Relaxed structures: amorphous SiO2/HfO2 with an oxide layer of 50% Eu and 50% Lu

Each slab has the added oxide between SiO2 below and HfO2 above. Learned potentials melted, quenched and relaxed it. DFT then relaxed only its middle, for up to 12 steps.

A slab (Eu4Hf24Lu4O108Si24), relaxed in r2SCAN:
164
Lattice="10.5 0 0 0 10.5 0 0 0 29" pbc="T T F"
O 7.487 4.775 5.131
O 4.785 4.361 5.24
O 6.222 2.207 5.403
O 2.153 3.563 5.6
O 9.976 4.324 5.564
O 9.567 6.902 5.596
Si 6.265 3.812 5.689
O 1.538 8.068 5.816
O 0.274 1.742 5.89
Si 8.825 5.439 5.894
O 9.984 9.557 5.985
O 6.051 10.086 5.963
O 8.296 1.01 6.057
Si 0.625 3.317 6.134
Si 3.409 4.463 6.123
O 2.889 5.972 6.145
O 4.306 8.141 6.22
Si 10.488 8.053 6.334
Si 6.728 1.001 6.387
Si 9.77 0.587 6.478
Si 2.859 7.511 6.585
Si 5.507 8.925 6.966
O 6.395 3.799 7.31
O 8.242 5.737 7.38
O 6.797 7.999 7.404
O 0.604 3.731 7.689
O 3.838 4.085 7.657
O 6.477 1.127 8.015
O 0.049 7.833 7.986
O 9.853 0.628 8.085
Si 7.15 6.618 8.197
O 2.609 7.785 8.168
Si 5.287 4.387 8.319
O 4.895 9.647 8.285
O 5.663 5.964 8.385
O 1.501 10.008 8.712
Si 1.325 8.414 8.871
Si 5.455 0.435 9.086
Si 0.814 3.469 9.193
Si 0.412 0.547 9.289
O 4.191 1.343 9.441
O 1.301 1.929 9.357
O 2.139 4.247 9.715
O 7.668 6.891 9.747
O 5.31 3.879 9.884
O 10.041 3.788 10.104
O 6.226 10.456 10.437
O 1.338 8.254 10.488
O 10.28 0.302 10.717
O 3.382 6.395 10.7
Lu 2.97 2.224 10.822
O 7.344 2.413 10.77
Si 2.428 5.154 11.059
Si 5.984 3.086 11.18
Si 7.324 7.458 11.247
O 5.703 7.833 11.276
Eu 8.209 0.536 11.54
O 2.449 0.226 11.716
Si 10.474 4.001 11.681
O 0.928 5.365 11.684
O 8.191 8.712 11.736
Si 4.303 7.142 11.825
Si 1.89 9.117 11.769
O 4.856 2.134 11.92
O 3.241 4.087 11.906
O 0.825 2.707 12.118
O 3.379 8.49 12.156
Eu 4.891 10.369 12.295
O 9.092 4.185 12.44
O 6.326 4.116 12.479
O 7.664 6.368 12.484
Si 7.718 4.814 12.977
O 0.826 9.128 12.954
O 4.611 6.291 13.114
O 6.756 0.408 13.302
Lu 0.933 0.892 13.305
O 9.467 0.375 13.768
Lu 4.138 4.433 13.772
Eu 9.194 8.647 13.932
O 2.691 2.993 14.522
O 4.368 0.125 14.561
O 7.916 4.447 14.577
O 7.278 8.877 15.131
Hf 6.368 0.384 15.212
O 10.434 5.524 15.185
O 10.226 3.028 15.319
O 2.983 5.587 15.316
O 1.415 0.844 15.352
O 5.461 4.62 15.374
Si 9.339 4.398 15.502
Hf 3.314 1.379 15.787
O 5.307 2.067 15.83
Hf 1.597 4.233 15.773
O 10.158 9.045 15.848
Lu 9.802 0.908 15.941
O 7.768 1.661 15.917
Hf 6.672 3.46 16.374
O 5.528 7.299 16.627
Si 6.763 8.336 16.631
Hf 4.353 5.686 16.809
O 8.55 4.452 16.948
O 3.115 3.497 17.069
O 6.157 9.835 17.17
O 3.47 0.5 17.544
O 8.039 7.987 17.523
O 0.714 4.254 17.617
Hf 9.958 8.548 17.695
O 5.788 4.564 17.82
O 9.554 0.059 17.912
O 3.021 5.938 18.264
O 1.464 8.868 18.375
O 6.106 2.021 18.647
O 10.201 6.749 18.649
Hf 9.549 4.711 18.843
Hf 5.837 0.144 19.003
O 9.313 2.743 18.978
Hf 2.292 3.788 18.955
Hf 2.341 0.066 19.128
O 1.74 1.941 19.11
Hf 5.96 3.744 19.62
Eu 1.74 7.016 19.631
Hf 9.372 0.969 19.672
O 7.662 4.722 19.945
O 7.574 10.478 19.941
O 4.087 4.273 20.006
O 0.775 4.825 20.035
O 4.146 10.171 19.977
O 0.491 10.38 20.131
O 2.343 3.347 21.673
O 5.846 3.343 21.671
O 9.34 3.345 21.67
O 2.347 8.596 21.677
O 5.841 8.595 21.671
O 9.342 8.594 21.674
O 2.343 0.624 21.869
O 5.841 0.623 21.87
O 9.342 0.621 21.867
O 2.344 5.874 21.867
O 5.843 5.872 21.865
O 9.344 5.873 21.868
Hf 0.592 4.761 22.155
Hf 4.093 4.76 22.154
Hf 7.592 4.76 22.154
Hf 0.593 10.011 22.158
Hf 4.092 10.009 22.159
Hf 7.591 10.01 22.155
Hf 2.343 2.097 23.258
Hf 5.842 2.097 23.258
Hf 9.341 2.098 23.255
Hf 2.345 7.346 23.26
Hf 5.843 7.346 23.256
Hf 9.343 7.346 23.259
O 0.59 3.393 23.629
O 4.094 3.392 23.629
O 7.593 3.394 23.632
O 0.592 8.642 23.633
O 4.096 8.642 23.635
O 7.59 8.643 23.63
O 0.592 0.952 23.682
O 4.091 0.95 23.684
O 7.593 0.951 23.68
O 0.594 6.201 23.682
O 4.094 6.199 23.68
O 7.593 6.201 23.68

A slab (Eu4Hf24Lu4O108Si24), relaxed in r2SCAN:
164
Lattice="10.5 0 0 0 10.5 0 0 0 29" pbc="T T F"
O 8.751 1.072 5.143
O 0.899 1.515 5.26
O 9.747 3.645 5.35
O 7.981 8.925 5.42
O 6.188 0.344 5.62
O 9.071 6.394 5.627
O 3.649 1.097 5.675
Si 9.928 2.061 5.73
Si 7.746 10.481 5.86
O 7.373 4.471 5.999
Si 8.949 4.845 6.132
Si 2.13 1.106 6.258
Si 8.864 7.868 6.302
O 10.311 8.581 6.381
Si 5.07 1.144 6.473
O 5.533 2.681 6.639
O 1.906 10.106 6.835
Si 6.373 3.944 7.15
O 9.815 1.931 7.359
O 2.064 2.247 7.391
O 8.029 0.079 7.466
O 5.334 5.141 7.49
Si 0.784 9.171 7.518
O 9.45 4.824 7.689
O 8.181 7.773 7.787
O 4.922 0.519 7.973
O 1.421 7.861 8.203
Si 9.256 0.728 8.298
O 7.304 3.575 8.443
O 10.433 10.126 8.53
O 3.167 4.187 8.64
Si 4.35 5.271 8.759
O 3.718 6.763 8.839
Si 2.384 2.801 8.855
Si 2.498 7.6 9.411
Si 7.871 7.819 9.417
O 6.233 8.177 9.383
Si 4.702 1.067 9.472
O 8.507 1.466 9.525
O 1.042 3.279 9.628
Eu 10.083 4.993 9.614
O 3.226 1.667 9.68
O 5.738 2.236 9.716
Si 7.296 2.543 9.707
O 8.432 6.453 10.035
O 3.425 8.79 10.016
O 5.042 4.946 10.188
Si 5.08 8.851 10.303
O 8.574 9.052 10.338
O 1.629 6.746 10.542
O 5.207 10.44 10.492
O 7.569 2.943 11.279
Si 4.517 4.571 11.666
O 5.435 8.262 11.752
O 2.87 4.855 11.938
Si 9.016 9.515 11.857
O 8.483 0.559 12.121
Si 2.056 6.295 12.099
O 0.181 9.703 12.108
O 4.651 3.122 12.278
Si 7.773 1.934 12.568
O 5.255 5.696 12.581
O 3.183 7.324 12.64
Si 4.799 7.242 12.77
O 1.411 1.543 12.976
O 8.481 8.508 12.974
O 0.822 6.186 13.077
Si 0.953 10.482 13.307
O 6.501 1.522 13.522
O 8.665 2.88 13.565
Eu 3.112 2.787 13.756
O 2.317 9.813 13.922
O 5.348 7.57 14.228
Lu 0.006 2.435 14.402
O 10.402 0.263 14.551
O 4.729 0.073 14.807
O 1.442 3.927 14.778
Si 6.216 0.753 14.949
Eu 7.881 7.726 14.859
Lu 0.673 5.854 15.137
O 9.004 5.675 15.174
Si 3.172 10.29 15.25
O 7.383 10.171 15.269
O 5.596 4.668 15.376
Eu 7.679 3.894 15.463
O 2.67 1.324 15.665
Hf 4.758 6.324 15.718
O 2.714 6.539 15.864
O 6.238 1.96 16.078
O 9.491 2.355 16.211
O 9.715 8.355 16.274
Lu 9.203 10.469 16.281
O 6.168 7.527 16.444
O 2.936 9.209 16.422
Hf 2.623 7.614 17.603
Lu 2.603 1.908 17.745
O 0.649 6.204 17.678
O 0.436 0.752 17.797
O 7.799 3.641 17.792
O 4.499 6.199 17.819
O 4.574 0.841 17.902
O 7.972 1.086 18.017
O 7.855 8.939 17.954
O 7.92 6.427 18.141
Hf 6.053 2.295 18.151
Hf 9.625 2.434 18.239
Hf 9.602 7.676 18.192
O 4.106 3.37 18.26
O 1.095 3.35 18.351
Hf 6.202 7.667 18.391
O 1.172 8.564 18.574
O 4.098 8.49 18.701
Hf 4.46 4.978 19.418
Hf 0.753 5.076 19.376
Hf 7.841 4.939 19.458
Hf 4.506 10.241 19.52
Hf 7.88 10.246 19.509
Hf 0.708 10.257 19.51
O 6.146 3.807 19.623
O 9.54 3.885 19.661
O 9.556 9.09 19.715
O 2.589 0.726 19.768
O 2.607 5.911 19.799
O 6.208 9.129 19.826
O 6.134 1.137 19.923
O 9.642 1.142 19.985
O 6.072 6.3 19.957
O 9.715 6.368 19.951
O 4.37 5.145 21.598
O 7.871 5.146 21.595
O 0.878 5.152 21.6
O 0.871 10.402 21.595
O 4.372 10.397 21.593
O 7.876 10.395 21.594
O 0.873 2.43 21.786
O 4.373 2.423 21.79
O 7.875 2.422 21.789
O 0.875 7.678 21.789
O 4.373 7.672 21.792
O 7.875 7.672 21.79
Hf 2.621 1.311 22.076
Hf 6.123 1.309 22.077
Hf 9.625 1.31 22.079
Hf 2.623 6.559 22.084
Hf 6.123 6.559 22.081
Hf 9.625 6.561 22.08
Hf 0.874 3.896 23.181
Hf 4.373 3.894 23.181
Hf 7.874 3.894 23.179
Hf 0.874 9.148 23.179
Hf 4.374 9.145 23.178
Hf 7.875 9.145 23.178
O 2.622 10.44 23.548
O 6.123 10.438 23.55
O 2.622 2.746 23.605
O 6.124 2.746 23.603
O 9.626 2.747 23.607
O 2.624 5.189 23.56
O 6.122 5.187 23.553
O 9.621 5.188 23.551
O 2.624 7.999 23.608
O 6.124 7.997 23.604
O 9.625 7.997 23.606
O 9.622 10.438 23.554

A slab (Eu4Hf24Lu4O108Si24), relaxed in r2SCAN:
164
Lattice="10.5 0 0 0 10.5 0 0 0 30" pbc="T T F"
O 8.5 3.417 5.243
O 6.526 1.433 5.762
Si 7.221 2.867 6.163
O 3.839 0.305 6.331
O 5.876 3.805 6.376
Si 9.366 3.855 6.633
Si 5.399 0.698 6.728
O 9.153 5.465 6.785
O 0.466 3.497 6.853
O 6.089 9.77 6.996
O 1.533 9.385 7.182
Si 2.679 0.043 7.479
O 8.234 2.994 7.515
O 3.312 3.668 7.476
O 7.688 7.738 7.573
O 1.906 1.447 7.711
Si 4.943 3.433 7.686
Si 1.785 3.06 7.778
O 5.182 1.82 7.918
Si 8.811 6.591 7.906
O 10.291 7.312 8.098
Si 6.584 8.789 8.163
Si 1.046 8.331 8.361
O 2.461 7.602 8.805
O 5.242 8.067 8.786
O 3.459 9.999 8.825
O 5.672 4.279 8.866
O 8.081 5.749 9.103
O 7.314 9.8 9.212
O 1.367 3.552 9.274
Si 3.756 8.474 9.357
O 0.505 9.265 9.575
O 3.865 3.355 10.421
Si 5.062 4.476 10.36
O 4.438 5.934 10.539
Si 2.25 3.304 10.646
Si 7.97 6.415 10.645
O 9.137 7.567 10.665
Si 7.364 10.411 10.677
Si 9.973 8.962 10.823
O 3.887 8.264 10.953
O 8.885 10.117 11.094
O 6.552 7.038 11.181
O 7.2 1.407 11.344
O 6.033 9.734 11.263
O 1.994 1.84 11.356
O 6.067 4.249 11.628
O 1.914 4.522 11.644
Si 4.915 7.128 11.634
O 8.36 5.271 11.72
O 0.279 9.009 12.225
O 3.782 0.078 12.513
O 1.534 6.858 12.563
Si 5.185 9.756 12.63
Si 2.756 1.317 12.706
Si 7.409 4.485 12.794
Si 2.373 5.529 12.808
Si 7.138 1.409 12.976
O 3.959 5.889 12.984
O 5.122 8.18 13.044
O 3.43 2.598 13.404
O 6.667 2.904 13.44
Si 0.703 7.973 13.365
O 6.153 0.246 13.581
O 8.624 1.328 13.638
O 8.829 4.039 13.714
Lu 4.849 4.043 13.812
O 1.685 0.865 13.879
O 6.62 5.408 13.919
O 1.982 4.89 14.231
O 10.08 7.378 14.335
O 1.774 8.733 14.371
Si 9.019 2.627 14.54
O 0.057 2.717 15.037
Si 1.639 10.241 15.039
Eu 10.397 5.309 15.2
Lu 2.344 3.06 15.497
Lu 6.786 6.615 15.678
O 4.477 3.439 15.767
O 8.198 2.623 15.948
O 7.724 8.508 15.856
O 2.995 10.199 15.927
O 0.287 10.301 15.923
Eu 3.083 7.894 16.393
O 5.295 8.042 16.379
O 8.702 6.031 16.63
O 1.17 4.3 16.712
Eu 9.741 8.404 16.724
O 0.98 6.955 16.836
Lu 6.201 2.879 16.956
Hf 6.474 9.565 16.971
O 5.305 0.755 17.16
O 1.932 1.725 17.158
Eu 10.091 1.718 17.177
O 6.262 5.174 17.239
O 8.215 0.169 17.453
O 3.425 6.094 17.56
Hf 3.387 0.562 17.851
Hf 1.478 5.509 18.252
O 3.134 9.129 18.421
Hf 8.222 5.252 18.455
O 7.727 3.282 18.598
O 5.174 3.171 18.792
O 10.213 4.278 18.828
Hf 4.777 5.266 18.771
O 6.768 8.916 18.826
O 9.98 9.192 18.873
O 2.899 4.384 19.167
O 9.271 6.63 19.412
Hf 8.357 10.395 19.444
O 9.812 1.39 19.491
O 3.217 1.215 19.698
O 6.682 5.938 19.65
O 1.503 6.958 19.812
O 4.46 6.868 20.034
O 6.984 1.084 20.22
Hf 6.596 2.943 20.325
Hf 3.025 8.325 20.324
Hf 9.996 3.096 20.423
Hf 10.27 7.974 20.414
Hf 3.161 2.959 20.495
Hf 6.291 7.813 20.477
O 8.294 8.953 20.947
O 1.306 3.617 21.014
O 4.859 3.935 21.034
O 8.288 3.936 21.001
O 4.831 9.137 20.978
O 1.343 9.219 21.017
O 3.053 2.695 22.608
O 6.549 2.698 22.611
O 10.055 2.702 22.607
O 3.054 7.946 22.599
O 6.554 7.95 22.604
O 10.054 7.952 22.608
O 3.053 5.22 22.796
O 6.555 5.225 22.798
O 10.053 5.229 22.805
O 3.055 10.473 22.802
O 6.556 10.477 22.797
O 10.055 10.478 22.794
Hf 1.301 4.11 23.09
Hf 4.804 4.106 23.09
Hf 8.305 4.112 23.092
Hf 1.304 9.36 23.086
Hf 4.806 9.36 23.086
Hf 8.305 9.361 23.086
Hf 3.055 1.443 24.193
Hf 6.555 1.443 24.192
Hf 10.056 1.445 24.188
Hf 3.055 6.694 24.183
Hf 6.555 6.696 24.187
Hf 10.055 6.699 24.193
O 1.303 0.295 24.615
O 4.807 0.296 24.614
O 8.306 0.295 24.614
O 1.3 2.737 24.565
O 4.8 2.739 24.569
O 8.306 2.737 24.562
O 1.306 5.548 24.616
O 4.804 5.547 24.61
O 8.302 5.549 24.621
O 1.306 7.989 24.559
O 4.803 7.988 24.558
O 8.304 7.99 24.56

A slab (Eu4Hf24Lu4O108Si24), relaxed in r2SCAN:
164
Lattice="10.5 0 0 0 10.5 0 0 0 28" pbc="T T F"
O 1.021 2.878 5.025
O 8.848 3.365 5.005
O 9.662 0.844 5.156
O 3.728 3.622 5.191
O 1.872 5.429 5.212
O 8.555 5.945 5.235
O 8.934 8.699 5.152
O 5.6 1.878 5.493
Si 10.038 2.383 5.545
O 6.349 4.383 5.487
Si 2.183 3.877 5.62
Si 7.954 4.515 5.751
O 3.03 7.819 5.839
Si 5.149 3.364 5.939
Si 8.817 10.15 5.887
Si 9.135 7.288 5.954
O 4.617 9.996 6.008
O 7.244 10.468 6.004
O 0.26 7.228 6.132
Si 1.817 6.752 6.167
Si 5.798 0.552 6.384
Si 4.233 8.568 6.674
O 5.679 7.827 6.869
O 10.024 2.492 7.173
O 2.139 3.711 7.241
O 8.223 7.359 7.313
O 8.171 4.303 7.367
O 9.385 9.998 7.388
O 4.959 3.397 7.566
O 2.187 6.271 7.678
O 5.723 0.973 7.966
Si 6.803 7.678 8.038
Si 9.48 3.697 8.115
O 0.044 4.913 8.217
O 3.749 8.803 8.188
O 1.15 9.013 8.186
Si 1.66 4.864 8.274
Si 5.289 2.323 8.704
Si 10.202 9.527 8.67
O 6.35 6.328 8.908
Si 2.529 9.373 9.043
O 6.861 8.898 9.065
O 6.581 3.057 9.264
O 2.544 0.42 9.406
O 9.179 3.193 9.606
O 2.312 4.607 9.72
O 9.713 8.269 9.665
O 10.038 0.229 9.832
O 4.246 2.013 9.842
Si 7.73 3.183 10.318
Si 6.213 5.76 10.399
O 2.738 8.561 10.463
O 4.783 5.05 10.732
Si 2.933 1.488 10.757
O 7.496 4.759 10.831
Si 3.257 4.478 11.03
O 1.303 1.641 11.096
Lu 6.759 9.12 11.05
Si 0.157 0.56 11.336
O 7.617 1.944 11.297
Si 9.859 8.275 11.28
O 6.598 6.939 11.472
O 3.191 3.005 11.662
Si 3.395 9.162 11.817
O 0.442 9.441 11.832
O 3.317 0.278 11.878
O 10.216 6.895 12.049
O 8.488 8.698 12.08
O 4.965 8.865 12.084
O 2.598 5.497 12.154
O 9.976 1.113 12.73
Lu 8.189 6.06 12.725
O 2.754 8.129 12.986
Si 2.918 6.517 13.347
Eu 7.912 1.933 13.366
O 7.496 4.176 13.383
O 6.676 10.498 13.779
O 4.381 6.21 13.953
Eu 0.29 8.247 14.102
Eu 5.51 8.255 14.287
O 5.625 2.342 14.444
Lu 5.762 4.509 14.482
O 1.813 6.418 14.548
O 6.896 6.503 14.47
O 9.433 6.34 14.558
Lu 0.341 1.026 14.828
Eu 0.403 4.547 14.83
O 1.745 9.913 14.765
Si 5.727 0.779 14.858
O 9.357 2.782 14.989
O 9.428 9.896 15.042
O 4.496 10.211 14.965
O 1.742 2.676 15.238
Hf 8.015 6.463 16.144
O 6.66 0.816 16.26
O 6.965 4.519 16.284
O 6.912 8.37 16.254
Hf 2.976 9.893 16.31
O 4.277 8.003 16.441
O 4.256 4.607 16.553
O 9.524 4.768 16.705
O 1.702 4.859 16.66
Hf 8.354 9.797 16.733
O 4.018 1.284 16.787
Hf 8.37 3.068 16.817
O 9.363 7.947 16.762
O 9.233 1.193 16.92
Hf 2.882 2.972 16.858
O 1.786 8.249 16.948
O 1.507 0.575 17.058
Hf 2.931 6.482 17.056
O 6.731 6.406 17.938
Hf 5.546 1.08 18.132
O 6.764 2.805 18.124
Hf 5.647 4.596 18.082
Hf 5.676 8.204 18.053
Hf 0.224 7.951 18.231
Hf 0.194 1.272 18.269
O 1.475 2.921 18.292
Hf 0.375 4.737 18.261
O 6.85 9.888 18.336
O 4.271 9.825 18.532
O 9.484 3.025 18.621
O 1.586 6.388 18.566
O 4.267 6.386 18.592
O 9.781 9.83 18.569
O 4.283 2.982 18.659
O 9.582 6.341 18.733
O 0.212 1.139 20.282
O 5.465 1.141 20.302
O 0.212 4.634 20.286
O 5.463 4.64 20.301
O 0.213 8.139 20.284
O 5.465 8.136 20.3
O 2.937 1.138 20.489
O 8.184 1.135 20.486
O 2.938 4.634 20.492
O 8.183 4.636 20.479
O 2.939 8.139 20.491
O 8.184 8.135 20.476
Hf 4.055 2.885 20.787
Hf 9.301 2.886 20.764
Hf 4.056 6.387 20.784
Hf 9.303 6.385 20.764
Hf 4.053 9.888 20.784
Hf 9.301 9.885 20.763
Hf 1.46 1.135 21.872
Hf 6.72 1.134 21.883
Hf 1.464 4.633 21.874
Hf 6.72 4.635 21.881
Hf 1.464 8.136 21.872
Hf 6.722 8.133 21.879
O 0.17 2.885 22.239
O 0.171 6.386 22.238
O 0.168 9.891 22.238
O 2.612 2.883 22.308
O 5.426 2.889 22.261
O 7.868 2.886 22.297
O 2.611 6.386 22.301
O 5.424 6.387 22.26
O 7.869 6.385 22.295
O 2.61 9.886 22.305
O 5.424 9.888 22.256
O 7.868 9.88 22.297

A slab (Eu4Hf24Lu4O108Si24), relaxed in r2SCAN:
164
Lattice="10.5 0 0 0 10.5 0 0 0 29" pbc="T T F"
O 0.058 4.29 5.063
O 0.013 8.662 5.055
O 8.322 10.027 5.133
O 9.067 2.102 5.171
O 1.52 6.485 5.305
O 8.272 7.332 5.328
O 2.605 4.09 5.428
O 2.578 8.879 5.394
O 6.614 1.457 5.452
O 8.034 4.657 5.525
Si 9.26 3.594 5.732
Si 9.034 8.709 5.704
Si 8.101 0.973 5.807
Si 1.323 4.971 5.802
Si 1.286 8.006 5.783
O 4.821 10.1 5.818
O 4.25 2.17 5.912
O 4.728 7.453 5.949
Si 3.943 8.838 6.245
Si 5.319 1.043 6.308
Si 3.852 3.66 6.34
O 4.949 4.838 6.25
Si 8.076 6.075 6.332
Si 5.199 6.271 6.955
O 6.773 6.34 7.216
O 9.481 3.463 7.349
O 9.126 8.83 7.329
O 8.233 0.871 7.43
O 1.112 4.947 7.43
O 9.29 6.03 7.413
O 1.049 8.034 7.395
O 3.565 8.89 7.824
O 5.707 0.946 7.898
O 3.523 3.583 7.9
Si 10.117 4.784 8.053
Si 10.39 8.672 8.331
O 4.507 6.543 8.402
Si 7.152 0.854 8.649
O 1.491 1.993 8.677
O 0.485 10.13 8.669
Si 3.793 7.842 9.052
Si 2.741 3.01 9.159
O 6.974 9.806 9.155
Si 1.104 0.706 9.632
O 9.914 7.854 9.588
O 10.134 4.749 9.683
O 7.578 1.718 9.913
O 2.452 7.62 9.931
O 3.795 2.253 10.146
O 2.164 4.229 10.059
O 4.916 8.325 10.099
Si 6.027 9.413 10.379
O 2.442 0.145 10.51
Si 0.827 4.651 10.83
O 0.107 0.985 10.872
O 5.191 0.166 11.044
Si 3.774 0.975 11.129
O 7.217 8.785 11.337
Eu 9.117 7.089 11.378
Si 1.828 7.569 11.442
O 0.907 6.177 11.451
Lu 8.673 1.315 11.615
O 7.593 5.511 11.668
O 0.718 8.667 11.91
O 0.456 3.745 12.08
O 5.729 3.428 12.307
Si 7.177 4.248 12.495
O 2.992 7.581 12.543
O 8.367 3.133 12.582
Lu 1.272 0.062 12.683
O 3.296 1.147 12.68
Si 7.158 8.881 12.987
O 7.643 10.457 13.199
O 8.414 7.942 13.384
O 5.682 8.437 13.355
O 10.132 1.244 13.47
Si 5.545 3.248 13.945
Hf 10.178 3.315 13.893
O 6.758 4.422 14.159
Hf 3.88 8.259 14.186
O 2.373 9.776 14.431
O 5.952 1.824 14.574
O 4.146 3.602 14.693
O 9.501 5.115 14.779
Hf 8.336 0.668 14.996
Lu 3.774 1.109 14.979
O 1.154 3.68 15.134
O 3.885 6.724 15.35
O 8.889 2.54 15.392
O 4.766 9.705 15.389
Eu 9.131 7.494 15.486
O 9.629 9.786 15.482
O 7.103 7.631 16.07
Lu 7.72 4.201 16.156
Hf 3.922 4.939 16.266
O 2.287 1.387 16.395
O 7.161 10.482 16.403
Hf 0.353 4.868 16.493
O 0.69 7.486 16.543
Eu 1.104 9.907 16.56
O 5.864 5.087 16.674
Si 5.659 10.04 16.695
O 4.753 0.82 17.222
O 2.129 5.375 17.198
O 9.024 5.481 17.259
Hf 6.064 6.996 17.541
O 7.272 2.644 17.641
O 3.893 3.405 17.744
O 0.242 3.515 17.938
O 5.401 8.948 17.892
O 0.358 0.869 18.135
O 4.16 6.308 18.127
O 2.588 9.006 18.146
Hf 1.854 2.22 18.157
Hf 1.877 7.149 18.259
Hf 5.553 2.29 18.445
O 7.299 6.709 18.93
Eu 9.112 2.135 18.991
O 0.162 6.969 19.163
Hf 4.047 9.991 19.265
Hf 9.005 5.805 19.425
O 2.785 0.998 19.502
O 5.705 0.66 19.643
Hf 3.854 4.991 19.601
O 2.315 3.754 19.763
O 5.494 3.773 19.773
O 8.28 4.017 19.956
O 2.568 6.535 20.163
O 8.3 1.408 20.867
O 0.411 1.94 20.971
O 3.31 9.508 21.032
O 0.12 5.227 21.161
O 8.368 6.297 21.227
O 4.951 5.511 21.344
O 8.54 9.128 21.283
O 5.855 8.885 21.425
Hf 1.744 0.335 21.625
Hf 1.458 3.68 21.589
Hf 6.442 3.993 21.61
Hf 6.884 0.231 21.692
O 5.748 2.071 21.765
Hf 1.35 6.942 21.846
O 0.892 8.911 21.961
O 2.771 2.231 22.116
Hf 7.022 7.415 22.372
Hf 9.442 1.916 22.535
O 2.386 5.137 22.595
O 8.076 3.411 22.657
Hf 9.231 5.224 22.752
Hf 4.23 9.051 22.828
Hf 9.615 9.195 22.994
O 0.263 0.467 23.145
O 6.953 5.487 23.059
O 2.934 7.465 23.054
O 8.264 0.372 23.201
Hf 4.357 1.821 23.198
O 0.038 3.604 23.178
Hf 4.24 5.724 23.159
O 10.314 6.884 23.238
O 5.548 0.132 23.318
O 3.035 0.113 23.358
O 5.319 7.437 23.591
O 4.688 3.771 23.673
O 8.081 8.172 23.765

A slab (Eu4Hf24Lu4O108Si24), relaxed in r2SCAN:
164
Lattice="10.5 0 0 0 10.5 0 0 0 29" pbc="T T F"
O 4.976 3.59 5.287
O 7.311 4.863 5.339
O 5.118 6.359 5.347
O 6.064 8.851 5.399
O 5.819 0.955 5.488
O 8.28 0.032 5.62
O 8.697 2.614 5.593
O 0.345 1.408 5.666
O 3.318 1.573 5.765
Si 5.746 4.946 5.803
Si 4.845 2.131 6.039
O 3.46 8.271 6.002
Si 6.719 10.214 6.024
O 9.864 5.05 6.096
Si 5.002 7.804 6.077
Si 9.296 1.217 6.169
Si 8.514 4.124 6.151
Si 1.825 1.175 6.343
O 1.703 10.051 6.349
O 1.164 7.209 6.554
Si 2.095 8.552 6.829
Si 0.31 5.913 7.128
O 5.679 4.941 7.436
O 5.481 2.404 7.549
O 1.847 2.175 7.631
O 7.958 3.794 7.647
O 5.318 7.782 7.677
O 6.62 9.999 7.661
O 9.252 0.925 7.799
O 1.253 4.799 7.861
Si 6.4 3.652 8.12
O 9.771 6.56 8.154
O 2.117 8.838 8.428
Si 1.799 3.466 8.61
Si 5.643 9.071 8.61
O 8.858 8.914 8.828
O 4.357 10.012 8.928
Si 9.037 10.498 9.143
Si 9.32 7.495 9.358
O 3.116 3.872 9.535
Si 2.936 9.584 9.613
O 6.539 3.876 9.684
O 0.869 2.763 9.801
O 10.433 0.234 9.88
O 8.068 6.717 10.009
O 6.195 8.694 10.037
O 2.429 0.517 10.188
O 7.863 0.212 10.273
Si 0.981 1.279 10.512
O 10.362 7.805 10.564
O 2.971 8.474 10.809
Si 3.473 4.225 11.119
Si 6.835 9.743 11.135
O 3.469 5.858 11.224
Si 6.512 4.141 11.268
O 4.978 3.668 11.556
Si 7.686 6.92 11.561
O 6.615 5.734 11.822
Si 2.847 7.22 11.832
O 5.811 0.148 11.923
O 7.483 8.473 12.028
O 0.824 1.276 12.083
O 7.602 3.347 12.088
Si 10.398 7.534 12.167
O 2.729 3.452 12.309
O 1.34 6.812 12.331
O 9.087 6.496 12.407
Eu 4.244 1.441 12.757
O 3.597 7.672 13.187
O 10.228 8.756 13.184
Eu 8.773 4.385 13.61
O 0.316 3.811 13.725
Lu 0.208 1.748 13.938
O 3.76 10.25 14.124
Si 3.407 8.722 14.42
Eu 2.363 4.12 14.549
O 4.865 2.009 14.718
O 1.984 1.979 14.896
O 8.724 2.432 14.868
O 1.883 8.848 15.009
O 10.007 6.738 15.225
Hf 10.347 8.815 15.194
O 7.433 4.965 15.294
O 4.649 4.709 15.406
O 4.69 8.205 15.4
O 9.838 0.269 15.567
O 2.508 6.303 15.731
O 8.04 8.506 15.731
Lu 3.309 0.899 16.081
Si 8.738 1.401 16.115
Lu 5.904 3.138 16.055
O 7.222 0.775 16.231
Hf 8.133 6.52 16.189
Hf 4.411 6.375 16.278
Hf 6.365 9.496 16.462
O 1.046 4.21 16.576
Hf 0.828 6.151 16.799
O 3.98 2.535 17.243
O 6.361 6.728 17.197
O 0.335 8.375 17.166
O 4.566 10.036 17.243
O 9.203 2.101 17.523
O 9.37 5.854 17.54
O 1.768 0.609 17.723
Eu 0.939 2.718 18.191
O 6.343 2.94 18.217
O 4.133 6.067 18.204
O 6.735 9.356 18.333
Hf 1.083 9.456 18.666
O 1.264 6.099 18.764
Hf 4.573 2.705 19.109
O 2.834 8.742 19.089
Hf 6.304 6.193 19.214
Hf 4.638 9.509 19.195
O 2.68 3.698 19.333
Lu 8.159 2.712 19.405
O 7.755 4.877 19.462
Hf 9.514 6.048 19.524
O 7.901 7.434 19.524
O 10.235 0.188 19.581
Hf 2.959 5.578 19.668
Hf 8.432 9.592 19.654
O 4.799 0.857 19.896
O 10.244 4.105 19.886
O 7.616 0.765 19.96
O 5.056 4.543 19.996
O 5.232 7.739 20.015
O 10.357 7.969 19.959
O 3.812 2.532 21.586
O 9.063 2.528 21.585
O 3.814 6.025 21.581
O 9.061 6.03 21.581
O 3.811 9.541 21.578
O 9.06 9.54 21.577
O 1.087 2.53 21.784
O 6.337 2.526 21.775
O 1.084 6.027 21.778
O 6.335 6.023 21.781
O 1.085 9.531 21.774
O 6.334 9.526 21.778
Hf 5.218 0.777 22.067
Hf 10.468 0.78 22.069
Hf 5.219 4.273 22.072
Hf 10.471 4.276 22.072
Hf 5.224 7.775 22.068
Hf 10.472 7.78 22.065
Hf 2.555 2.528 23.172
Hf 7.802 2.524 23.167
Hf 2.557 6.027 23.163
Hf 7.807 6.024 23.166
Hf 2.556 9.531 23.162
Hf 7.807 9.528 23.163
O 3.845 0.78 23.54
O 9.094 0.776 23.542
O 3.847 4.279 23.544
O 9.094 4.279 23.541
O 3.848 7.78 23.533
O 9.099 7.781 23.534
O 1.403 0.777 23.596
O 6.651 0.777 23.592
O 1.406 4.281 23.598
O 6.654 4.272 23.597
O 1.409 7.779 23.586
O 6.66 7.775 23.593
